Relaxed crystal structures

CaP2 (Pna21), relaxed in r2SCAN:
{"group": "Pna2_1", "cell": {"a": 10.005, "b": 5.486, "c": 5.494}, "sites": [["Ca", "4a", 0.1192, 0.1603, 0], ["P", "4a", -0.0299, 0.7034, 0.0247], ["P", "4a", 0.1183, 0.5846, 0.3031]]}

CaAs2 (Pna21), relaxed in r2SCAN:
{"group": "Pna2_1", "cell": {"a": 10.55, "b": 5.227, "c": 6.598}, "sites": [["Ca", "4a", 0.1338, 0.2314, 0], ["As", "4a", 0.0103, 0.7453, 0.1227], ["As", "4a", 0.1215, 0.4975, 0.3884]]}

MgAs2 (Pna21), relaxed in r2SCAN:
{"group": "Pna2_1", "cell": {"a": 10.244, "b": 5.621, "c": 5.606}, "sites": [["Mg", "4a", 0.1473, 0.107, 0], ["As", "4a", 0.0035, 0.7432, 0.1493], ["As", "4a", 0.131, 0.4387, 0.3361]]}

SrP2 (Pna21), relaxed in r2SCAN:
{"group": "Pna2_1", "cell": {"a": 10.383, "b": 5.594, "c": 5.594}, "sites": [["Sr", "4a", 0.137, 0.1248, 0], ["P", "4a", -0.0531, 0.6825, 0.0048], ["P", "4a", 0.104, 0.6066, 0.2584]]}
